Relaxed structures from a DFT study of a Ga dangling bond (backed by two As and one O) near the interface of Al2O3 on cation-terminated In0.5Ga0.5As(001)

They can include metastable forms and reference structures, such as a clean host or a free molecule. Learned potentials proposed many of the starting structures, and made any amorphous part.

A periodic cell (Al58As48Ga28HIn28O98, net moment 1 μB), relaxed in r2SCAN:
261
Lattice="11.849 0 0 0 11.7451 0 0.4268 0.5867 31.418" pbc="T T T"
In 6.54 5.631 0.019
In 0.476 0.111 0.061
Ga 9.108 3.135 0.098
O 7.896 10.6 0.128
Ga 2.676 3.311 0.239
In 11.444 6.61 0.273
In 6.151 0.066 0.454
Ga 2.927 9.173 0.862
Ga 8.993 9.28 0.851
As 4.401 4.743 1.515
As 7.667 1.814 1.66
As 10.276 4.713 1.659
As 7.553 7.471 1.745
As 1.7 1.669 1.826
As 1.566 7.47 1.831
As 10.569 10.782 1.888
As 4.445 10.634 2.007
In 0.073 3.225 3.121
In 5.946 3.276 3.079
Ga 9.044 0.372 3.227
Ga 3.128 6.088 3.19
Ga 8.907 6.08 3.243
In 6.025 8.97 3.285
In 0.106 9.12 3.321
Ga 3.031 0.355 3.396
As 1.715 4.641 4.635
As 7.662 10.546 4.626
As 4.487 1.805 4.72
As 10.335 1.845 4.714
As 7.546 4.637 4.694
As 4.36 7.598 4.732
As 10.321 7.577 4.677
As 1.712 10.554 4.795
In 6.064 0.253 6.135
In 0.123 6.133 6.12
Ga 8.985 9.082 6.134
In 11.916 0.319 6.167
Ga 3.066 3.226 6.16
Ga 8.95 3.236 6.183
In 6.003 6.145 6.174
Ga 3.056 9.089 6.229
As 7.62 1.738 7.643
As 1.699 1.764 7.631
As 4.411 4.681 7.645
As 10.352 4.691 7.617
As 1.679 7.607 7.644
As 7.61 7.638 7.62
As 4.449 10.564 7.64
As 10.334 10.554 7.614
Ga 3.065 0.287 9.087
Ga 8.988 0.272 9.098
In 6.021 3.216 9.107
In 11.938 3.219 9.108
Ga 3.053 6.147 9.096
Ga 8.994 6.168 9.069
In 6.02 9.09 9.123
In 11.92 9.086 9.094
As 7.635 4.71 10.549
As 1.674 10.568 10.539
As 10.355 1.73 10.579
As 4.421 1.752 10.569
As 1.675 4.717 10.568
As 4.429 7.583 10.572
As 10.35 7.597 10.574
As 7.627 10.559 10.575
In 6.065 0.325 12.039
Ga 3.048 3.245 11.995
Ga 9.003 3.247 12.01
Ga 3.016 9.057 11.963
Ga 8.974 9.059 12.018
In 11.95 0.266 12.072
In 6.057 6.153 12.075
In 11.947 6.157 12.091
As 4.406 10.52 13.352
As 1.669 1.837 13.477
As 7.647 1.838 13.503
As 4.432 4.663 13.495
As 1.677 7.665 13.548
As 10.328 10.495 13.492
As 10.367 4.656 13.555
As 7.662 7.611 13.563
Ga 3.089 0.292 14.738
Ga 9.01 0.309 14.891
Ga 3.065 6.138 14.923
In 5.999 9.156 14.889
In 6.005 3.225 15.038
In 11.944 3.227 15.108
Ga 9.025 6.102 15.056
In 11.819 9.011 15.066
As 1.626 10.72 16.199
As 4.513 1.485 16.326
As 7.473 10.78 16.299
As 4.499 7.586 16.371
As 10.406 1.584 16.515
As 1.786 4.724 16.48
As 7.687 4.598 16.559
As 10.39 7.46 16.68
Ga 2.904 9.072 17.404
Ga 8.765 9.131 17.497
Ga 3.082 2.92 17.619
In 6.405 6.475 17.788
In 0.457 0.476 18.029
Ga 8.883 2.796 18.075
O 1.534 8.015 18.146
In 6.068 0.375 18.277
In 0.509 6.199 18.292
O 7.382 8.184 18.386
O 1.634 2.135 18.578
O 7.849 1.437 18.934
O 4.349 3.338 18.937
O 2.813 10.038 19.087
O 8.76 10.176 19.125
O 3.378 6.027 19.505
O 4.331 0.706 19.601
Al 1.364 8.991 19.587
O 5.728 10.25 19.674
O 0.733 4.634 19.754
Al 4.594 4.848 19.776
O 6.08 5.848 19.783
Al 7.233 9.311 19.759
O 11.514 9.347 19.83
O 11.68 11.773 19.959
Al 1.169 2.966 20.061
Al 10.209 10.653 20.126
Al 4.046 10.792 20.147
O 11.817 6.974 20.466
Al 4.392 2.253 20.568
Al 8.028 1.463 20.749
O 11.477 2.513 20.8
O 6.295 2.205 20.895
O 2.289 8.329 20.945
Al 3.121 6.821 20.991
O 9.599 0.496 21.12
O 2.619 2.943 21.08
Al 0.484 5.524 21.241
O 7.221 8.221 21.193
Al 11.03 8.351 21.334
O 4.779 4.033 21.365
Al 6.223 6.724 21.354
O 9.617 9.554 21.416
O 8.596 3.108 21.46
Al 11.447 0.858 21.634
O 3.217 10.624 21.802
Al 10.319 3.293 21.934
Al 6.725 3.698 21.895
O 7.365 11.923 21.923
O 2.149 5.667 21.986
O 4.575 6.936 21.981
O 4.326 1.211 22.171
O 10.986 4.916 22.225
O 6.954 5.446 22.349
O 1.276 0.933 22.38
Al 3.095 4.085 22.429
O 9.921 7.397 22.465
Al 8.521 8.56 22.493
O 0.363 9.057 22.52
Al 2.18 9.252 22.468
Al 6.007 1.095 22.606
Al 9.007 11.492 22.807
Al 2.898 12.112 22.816
O 10.89 11.448 23.035
O 11.037 2.318 23.236
O 6.554 2.704 23.349
Al 10.306 6.034 23.485
O 1.632 3.75 23.602
O 2.906 8.101 23.632
O 4.187 4.751 23.69
O 8.576 9.967 23.672
Al 1.072 2.062 23.789
Al 3.833 6.561 23.798
O 7.63 7.689 23.827
Al 11.831 10.225 23.818
O 8.859 1.174 23.943
Al 7.296 5.989 24.038
O 1.815 10.334 24.069
O 8.976 5.174 24.23
O 6.189 0.468 24.373
O 2.822 1.288 24.357
O 11.78 6.361 24.435
Al 7.353 1.782 24.598
Al 1.21 5.107 24.726
O 5.309 6.809 24.727
Al 10.338 1.674 24.892
Al 8.197 8.936 25.095
Al 2.426 8.981 25.097
O 12.116 1.45 25.228
Al 5.064 4.646 25.238
O 6.824 4.784 25.244
O 2.658 5.94 25.248
O 11.043 9.55 25.235
O 6.375 9.543 25.386
O 9.495 7.558 25.552
Al 8.561 4.139 25.705
Al 11.427 7.766 25.703
O 10.262 3.354 25.775
Al 6.099 11.224 25.847
Al 3.718 1.457 25.881
Al 5.419 8.156 25.89
O 4.654 3.02 25.96
O 7.852 2.519 26.067
O 1.268 8.31 26.213
O 3.751 8.752 26.216
O 9.77 0.492 26.264
O 1.06 4.299 26.306
O 4.593 11.795 26.536
O 8.611 9.694 26.693
Al 10.305 10.501 26.696
Al 0.763 1.043 26.836
O 4.558 5.354 26.901
Al 2.645 5.1 27.018
O 11.162 6.559 27.05
O 2.418 1.484 27.121
Al 11.442 3.66 27.086
Al 9.398 6.645 27.055
O 6.591 7.468 27.079
O 12.118 11.169 27.059
O 6.968 12.045 27.2
O 8.746 5.034 27.252
Al 8.481 1.269 27.362
Al 2.621 8.09 27.597
Al 4.883 3.655 27.733
O 11.57 2.062 27.865
O 1.94 6.446 27.981
Al 7.646 8.831 28.032
Al 5.62 6.326 28.126
O 3.129 3.804 28.205
O 10.837 9.445 28.209
Al 12.129 6.199 28.449
O 4.185 7.552 28.409
O 6.068 9.706 28.437
Al 5.436 12.093 28.352
O 4.938 2.082 28.464
O 8.824 2.656 28.535
O 6.291 4.606 28.473
O 8.88 7.457 28.465
Al 12.228 10.409 28.618
Al 8.036 4.211 28.72
O 11.769 4.487 28.684
O 1.976 9.518 28.689
Al 3.104 1.947 28.755
O 9.256 12.039 28.812
O 3.731 11.894 29.144
Al 10.575 1.406 29.224
Al 5.209 8.56 29.431
Al 10.006 8.469 29.459
O 8.448 9.494 29.52
O 6.205 7.11 29.743
O 11.449 7.178 29.679
O 11.766 11.767 29.718
Al 3.039 10.467 29.764
Al 8.094 11.154 29.787
O 6.537 12.02 29.829
O 1.739 2.126 29.914
Al 0.655 3.531 30.019
O 8.343 4.745 30.432
O 10.907 2.671 30.567
O 4.194 9.375 30.587
H 4.144 3.255 30.686
O 1.504 4.649 31.064
O 10.472 8.813 31.178
O 2.151 10.775 31.248

A periodic cell (Al58As48Ga28HIn28O98, charge +1), relaxed in HSE06:
261
Lattice="11.849 0 0 0 11.7451 0 0.4268 0.5867 31.418" pbc="T T T"
In 6.515 5.637 0.025
In 0.499 0.1 0.072
Ga 9.088 3.129 0.077
O 7.883 10.588 0.123
Ga 2.669 3.303 0.235
In 11.42 6.611 0.273
In 6.152 0.049 0.46
Ga 2.931 9.162 0.845
Ga 8.976 9.27 0.842
As 4.405 4.726 1.524
As 7.66 1.804 1.66
As 10.271 4.701 1.654
As 1.698 1.666 1.833
As 1.554 7.467 1.824
As 7.543 7.459 1.755
As 10.568 10.768 1.881
As 4.449 10.617 2.011
In 0.065 3.22 3.117
In 5.95 3.262 3.081
Ga 9.044 0.364 3.22
Ga 3.121 6.081 3.182
Ga 8.908 6.067 3.242
In 6.022 8.958 3.291
In 0.104 9.113 3.317
Ga 3.033 0.343 3.394
As 1.707 4.633 4.634
As 7.658 10.538 4.628
As 4.491 1.795 4.722
As 10.339 1.836 4.716
As 7.543 4.625 4.699
As 4.359 7.585 4.735
As 10.325 7.569 4.678
As 1.706 10.545 4.796
In 6.064 0.244 6.131
In 0.123 6.126 6.114
Ga 8.985 9.073 6.13
In 11.916 0.311 6.161
Ga 3.063 3.217 6.155
Ga 8.95 3.225 6.185
In 6.003 6.135 6.167
Ga 3.054 9.078 6.228
As 7.614 1.724 7.649
As 1.693 1.754 7.633
As 4.414 4.673 7.645
As 10.359 4.686 7.622
As 7.606 7.626 7.621
As 10.338 10.547 7.616
As 4.452 10.556 7.643
As 1.674 7.595 7.651
Ga 3.062 0.278 9.082
Ga 8.988 0.258 9.097
In 6.018 3.207 9.097
In 11.941 3.213 9.102
Ga 3.057 6.137 9.095
Ga 8.995 6.163 9.066
In 6.02 9.078 9.114
In 11.92 9.08 9.087
As 7.629 4.7 10.548
As 1.669 10.557 10.545
As 4.423 1.745 10.571
As 10.359 1.724 10.578
As 1.677 4.704 10.575
As 4.435 7.577 10.579
As 10.354 7.596 10.582
As 7.624 10.538 10.583
In 6.055 0.305 12.021
Ga 3.05 3.232 11.998
Ga 9.001 3.238 11.996
Ga 3.016 9.048 11.964
Ga 8.972 9.044 12.031
In 11.95 0.262 12.06
In 6.064 6.147 12.064
In 11.959 6.161 12.079
As 4.407 10.514 13.361
As 1.663 1.823 13.486
As 7.641 1.818 13.49
As 4.442 4.665 13.5
As 10.375 4.653 13.541
As 10.338 10.492 13.502
As 7.66 7.585 13.59
As 1.679 7.658 13.562
Ga 3.083 0.28 14.747
Ga 8.986 0.28 14.871
Ga 3.069 6.13 14.934
In 6.001 9.151 14.884
In 5.975 3.176 15.002
In 11.967 3.26 15.08
Ga 9.084 6.104 15.056
In 11.818 9 15.071
As 1.616 10.713 16.215
As 4.502 1.478 16.345
As 7.467 10.765 16.316
As 4.51 7.588 16.375
As 10.462 1.556 16.49
As 1.787 4.722 16.496
As 7.647 4.592 16.561
As 10.408 7.452 16.703
Ga 2.905 9.068 17.429
Ga 8.772 9.119 17.518
Ga 3.082 2.927 17.646
Ga 8.628 2.585 17.659
In 6.373 6.489 17.842
In 0.509 0.455 18.083
O 1.54 8.014 18.164
In 0.537 6.199 18.314
In 6.022 12.076 18.279
O 7.391 8.176 18.406
O 1.631 2.144 18.596
O 7.829 1.496 18.895
O 4.349 3.343 18.954
O 2.814 10.038 19.1
O 8.762 10.183 19.125
O 3.382 6.028 19.525
O 4.333 0.702 19.606
Al 1.362 8.979 19.61
O 5.734 10.261 19.667
O 0.721 4.638 19.766
Al 4.585 4.842 19.812
O 6.075 5.839 19.804
Al 7.242 9.315 19.774
O 11.517 9.353 19.834
O 11.68 11.776 19.97
Al 1.173 2.976 20.085
Al 10.212 10.656 20.141
Al 4.042 10.793 20.168
O 11.834 6.983 20.464
Al 4.403 2.253 20.585
Al 8.037 1.488 20.746
O 11.473 2.519 20.797
O 6.307 2.214 20.876
Al 3.122 6.82 21.013
O 2.305 8.334 20.955
O 9.594 0.502 21.099
O 2.626 2.952 21.092
O 7.212 8.222 21.198
Al 0.481 5.533 21.255
Al 11.031 8.353 21.338
O 8.612 3.122 21.425
O 4.787 4.021 21.386
Al 6.222 6.724 21.377
O 9.609 9.543 21.404
Al 11.446 0.871 21.65
O 3.217 10.63 21.809
Al 10.324 3.3 21.941
Al 6.721 3.698 21.896
O 7.373 11.934 21.904
O 2.143 5.667 21.991
O 4.577 6.933 21.99
O 4.343 1.199 22.169
O 10.982 4.923 22.231
O 1.282 0.945 22.382
O 6.96 5.441 22.352
Al 3.088 4.093 22.451
O 9.924 7.395 22.458
Al 8.522 8.554 22.495
O 0.367 9.057 22.514
Al 2.182 9.258 22.477
Al 6.021 1.085 22.616
Al 9.01 11.491 22.798
Al 2.902 12.12 22.822
O 10.892 11.434 23.002
O 11.039 2.311 23.228
O 6.578 2.689 23.333
Al 10.303 6.046 23.5
O 1.627 3.756 23.609
O 2.907 8.105 23.631
O 4.183 4.763 23.698
O 8.575 9.964 23.657
Al 1.077 2.067 23.795
Al 3.829 6.567 23.821
O 7.631 7.686 23.824
Al 11.832 10.225 23.81
O 8.879 1.166 23.934
Al 7.305 5.986 24.043
O 1.815 10.333 24.06
O 8.977 5.176 24.234
O 6.214 0.462 24.372
O 2.826 1.298 24.356
O 11.78 6.367 24.438
Al 7.376 1.775 24.589
Al 1.206 5.116 24.734
O 5.305 6.816 24.74
Al 10.334 1.687 24.91
Al 8.199 8.942 25.092
Al 2.425 8.983 25.094
O 12.112 1.459 25.226
Al 5.061 4.67 25.248
O 6.822 4.785 25.238
O 2.654 5.947 25.248
O 11.048 9.56 25.229
O 6.381 9.551 25.391
O 9.501 7.564 25.54
Al 8.562 4.147 25.716
Al 11.428 7.776 25.707
O 10.268 3.368 25.781
Al 3.722 1.477 25.888
Al 5.421 8.168 25.901
Al 6.113 11.233 25.861
O 7.871 2.521 26.042
O 4.645 3.043 25.963
O 1.269 8.319 26.208
O 3.751 8.765 26.208
O 9.771 0.507 26.275
O 1.057 4.313 26.31
O 4.609 11.824 26.533
O 8.621 9.703 26.68
Al 10.31 10.513 26.693
Al 0.763 1.056 26.834
O 4.547 5.37 26.904
Al 2.64 5.112 27.022
O 2.417 1.493 27.118
Al 11.444 3.671 27.095
O 11.16 6.575 27.051
Al 9.396 6.661 27.052
O 6.595 7.478 27.081
O 12.117 11.184 27.055
O 6.978 12.062 27.21
O 8.735 5.058 27.251
Al 8.486 1.298 27.377
Al 2.626 8.101 27.592
Al 4.87 3.676 27.735
O 11.573 2.071 27.867
O 1.941 6.462 27.979
Al 7.655 8.848 28.025
Al 5.616 6.343 28.127
O 3.121 3.816 28.205
O 10.848 9.459 28.201
Al 12.131 6.212 28.447
O 4.19 7.571 28.395
O 6.084 9.711 28.434
Al 5.443 12.127 28.356
O 4.93 2.105 28.465
O 8.759 2.688 28.521
O 6.271 4.632 28.474
O 8.884 7.477 28.46
Al 0.395 10.412 28.603
Al 8.009 4.239 28.72
O 11.773 4.5 28.685
O 1.99 9.534 28.675
Al 3.101 1.959 28.754
O 9.266 12.08 28.833
O 3.739 11.909 29.135
Al 10.63 1.377 29.239
Al 10.012 8.484 29.45
Al 5.217 8.571 29.419
O 8.468 9.523 29.496
O 11.462 7.195 29.678
O 11.797 11.757 29.721
O 6.192 7.116 29.751
Al 3.053 10.481 29.751
Al 8.094 11.175 29.779
O 6.537 12.038 29.835
O 1.734 2.127 29.912
Al 0.652 3.532 30.019
O 8.317 4.757 30.441
O 10.899 2.674 30.553
O 4.199 9.382 30.573
H 4.144 3.246 30.684
O 1.499 4.636 31.072
O 10.451 8.796 31.178
O 2.171 10.782 31.239

A periodic cell (Al58As48Ga28HIn28O98, charge -1), relaxed in HSE06:
261
Lattice="11.849 0 0 0 11.7451 0 0.4268 0.5867 31.418" pbc="T T T"
In 6.514 5.635 0.029
In 0.504 0.097 0.082
Ga 9.086 3.126 0.075
O 7.869 10.577 0.128
Ga 2.672 3.304 0.237
In 11.421 6.607 0.274
In 6.147 0.051 0.465
Ga 8.972 9.265 0.843
Ga 2.932 9.159 0.85
As 4.403 4.728 1.521
As 10.267 4.7 1.65
As 7.658 1.806 1.656
As 1.699 1.67 1.833
As 1.553 7.466 1.823
As 7.539 7.459 1.754
As 10.563 10.765 1.875
As 4.446 10.618 2.013
In 0.064 3.222 3.122
In 5.948 3.267 3.085
Ga 9.043 0.364 3.22
Ga 3.12 6.081 3.186
Ga 8.906 6.071 3.243
In 6.023 8.961 3.297
In 0.101 9.114 3.319
Ga 3.032 0.347 3.399
As 1.705 4.637 4.63
As 7.658 10.543 4.623
As 4.49 1.799 4.719
As 10.337 1.836 4.707
As 7.54 4.633 4.691
As 4.358 7.587 4.728
As 10.322 7.571 4.673
As 1.702 10.55 4.789
In 6.065 0.249 6.138
In 0.119 6.129 6.121
Ga 8.984 9.078 6.136
In 11.915 0.315 6.168
Ga 3.062 3.222 6.16
Ga 8.948 3.231 6.179
In 6 6.14 6.176
Ga 3.052 9.082 6.225
As 7.615 1.739 7.634
As 1.692 1.762 7.627
As 4.412 4.676 7.64
As 10.352 4.684 7.608
As 1.671 7.605 7.636
As 7.602 7.635 7.613
As 4.45 10.558 7.628
As 10.336 10.552 7.609
Ga 3.067 0.283 9.085
Ga 8.989 0.277 9.096
In 6.021 3.214 9.108
In 11.934 3.217 9.109
Ga 3.049 6.146 9.095
Ga 8.989 6.161 9.066
In 6.017 9.09 9.122
In 11.921 9.086 9.094
As 7.626 4.709 10.545
As 1.672 10.567 10.533
As 4.428 1.746 10.559
As 10.36 1.728 10.576
As 1.665 4.716 10.556
As 4.43 7.584 10.562
As 10.352 7.591 10.554
As 7.616 10.573 10.557
In 6.069 0.333 12.05
Ga 3.046 3.241 11.987
Ga 8.999 3.244 12.019
Ga 3.017 9.057 11.968
Ga 8.973 9.068 11.99
In 11.958 0.267 12.077
In 6.048 6.153 12.077
In 11.939 6.153 12.088
As 4.41 10.527 13.352
As 1.677 1.835 13.473
As 7.645 1.835 13.51
As 4.426 4.656 13.48
As 10.365 4.663 13.544
As 7.649 7.643 13.522
As 1.669 7.66 13.537
As 10.332 10.488 13.463
Ga 3.097 0.295 14.76
Ga 9.058 0.319 14.898
Ga 3.062 6.131 14.919
In 6.002 9.166 14.894
In 6.028 3.27 15.048
Ga 8.973 6.115 15.021
In 11.918 3.195 15.1
In 11.824 9.029 15.051
As 1.612 10.73 16.214
As 4.545 1.498 16.329
As 7.484 10.785 16.293
As 4.493 7.588 16.358
As 10.328 1.667 16.515
As 7.714 4.625 16.527
As 1.773 4.703 16.464
As 10.39 7.46 16.637
Ga 2.889 9.062 17.396
Ga 8.757 9.112 17.485
Ga 3.078 2.901 17.627
In 6.413 6.459 17.752
In 0.362 0.541 17.962
O 1.528 7.995 18.153
In 6.121 0.403 18.291
In 0.487 6.184 18.264
Ga 9.036 2.99 18.442
O 7.369 8.169 18.371
O 1.626 2.122 18.58
O 7.844 1.387 18.999
O 4.34 3.321 18.954
O 2.837 10.002 19.092
O 8.773 10.126 19.128
O 3.38 6.005 19.516
O 4.356 0.691 19.613
Al 1.381 8.975 19.589
O 0.728 4.62 19.746
Al 7.231 9.282 19.748
O 5.739 10.229 19.693
Al 4.597 4.832 19.782
O 6.073 5.839 19.765
O 11.547 9.346 19.871
O 11.64 11.776 19.908
Al 1.172 2.956 20.062
Al 10.209 10.625 20.123
Al 4.064 10.778 20.139
O 11.805 6.956 20.466
Al 4.394 2.238 20.578
Al 8.019 1.428 20.778
O 11.498 2.492 20.838
O 6.287 2.192 20.941
Al 3.12 6.8 20.993
O 2.292 8.308 20.953
O 9.601 0.466 21.148
O 2.617 2.929 21.089
Al 0.478 5.507 21.228
O 7.229 8.192 21.19
Al 6.224 6.699 21.336
Al 11.043 8.334 21.343
O 4.776 4.025 21.375
O 9.628 9.525 21.417
O 8.59 3.071 21.528
Al 11.453 0.816 21.601
O 3.213 10.616 21.8
Al 6.738 3.676 21.919
Al 10.322 3.268 21.95
O 2.14 5.652 21.989
O 4.579 6.918 21.98
O 7.37 11.92 21.974
O 4.322 1.2 22.189
O 10.989 4.897 22.227
O 6.96 5.431 22.347
O 1.268 0.916 22.387
Al 3.096 4.077 22.426
O 9.927 7.38 22.476
Al 8.527 8.54 22.488
O 0.373 9.028 22.541
Al 2.187 9.242 22.465
Al 6.003 1.098 22.622
Al 9.022 11.481 22.82
Al 2.893 12.102 22.818
O 10.909 11.433 23.032
O 11.034 2.337 23.281
O 6.551 2.698 23.379
Al 10.316 6.014 23.482
O 1.64 3.735 23.611
O 2.915 8.091 23.628
O 4.182 4.752 23.692
O 8.589 9.946 23.668
Al 1.05 2.056 23.782
Al 3.84 6.555 23.784
O 7.63 7.68 23.835
Al 11.841 10.21 23.816
O 8.88 1.143 23.976
Al 7.319 5.976 24.028
O 1.822 10.316 24.07
O 8.985 5.17 24.244
O 6.194 0.466 24.399
O 2.817 1.266 24.367
O 11.778 6.345 24.446
Al 7.372 1.765 24.599
Al 1.215 5.096 24.721
O 5.295 6.806 24.739
Al 10.339 1.686 24.92
Al 8.205 8.932 25.092
Al 2.428 8.962 25.087
O 12.117 1.463 25.244
Al 5.06 4.67 25.238
O 6.824 4.794 25.244
O 2.656 5.931 25.25
O 11.056 9.55 25.243
O 6.381 9.548 25.403
O 9.5 7.564 25.557
Al 8.556 4.143 25.722
Al 11.427 7.759 25.701
O 10.257 3.361 25.813
Al 3.722 1.467 25.88
Al 5.421 8.158 25.888
Al 6.113 11.23 25.872
O 4.638 3.042 25.968
O 7.861 2.518 26.056
O 1.273 8.303 26.209
O 3.752 8.755 26.211
O 9.782 0.504 26.306
O 1.057 4.307 26.311
O 4.614 11.824 26.559
O 8.621 9.701 26.685
Al 10.315 10.505 26.692
Al 0.773 1.05 26.839
O 4.548 5.368 26.905
Al 2.639 5.108 27.01
O 2.425 1.488 27.126
Al 11.451 3.661 27.099
O 11.158 6.568 27.058
Al 9.395 6.657 27.058
O 6.587 7.477 27.087
O 12.13 11.178 27.061
O 6.983 12.054 27.228
O 8.723 5.059 27.259
Al 8.486 1.301 27.386
Al 2.627 8.093 27.588
Al 4.866 3.676 27.731
O 11.587 2.066 27.883
O 1.943 6.454 27.981
Al 7.654 8.847 28.025
Al 5.61 6.341 28.127
O 3.117 3.816 28.206
O 10.85 9.459 28.208
Al 12.133 6.206 28.448
O 4.185 7.566 28.406
O 6.087 9.707 28.448
Al 5.441 12.133 28.358
O 4.931 2.111 28.477
O 8.744 2.69 28.533
O 6.262 4.632 28.482
O 8.883 7.474 28.467
Al 0.401 10.405 28.606
Al 7.999 4.241 28.723
O 11.773 4.495 28.69
O 1.995 9.528 28.68
Al 3.103 1.962 28.757
O 9.265 12.088 28.859
O 3.74 11.911 29.148
Al 10.643 1.364 29.248
Al 5.216 8.565 29.424
Al 10.012 8.483 29.451
O 8.47 9.524 29.496
O 11.467 7.193 29.678
O 11.806 11.747 29.728
O 6.19 7.111 29.755
Al 3.056 10.478 29.755
Al 8.085 11.173 29.783
O 6.53 12.038 29.842
O 1.738 2.124 29.918
Al 0.653 3.527 30.02
O 8.314 4.76 30.442
O 10.902 2.668 30.557
O 4.201 9.379 30.577
H 4.142 3.243 30.683
O 1.5 4.635 31.07
O 10.449 8.791 31.179
O 2.171 10.776 31.241
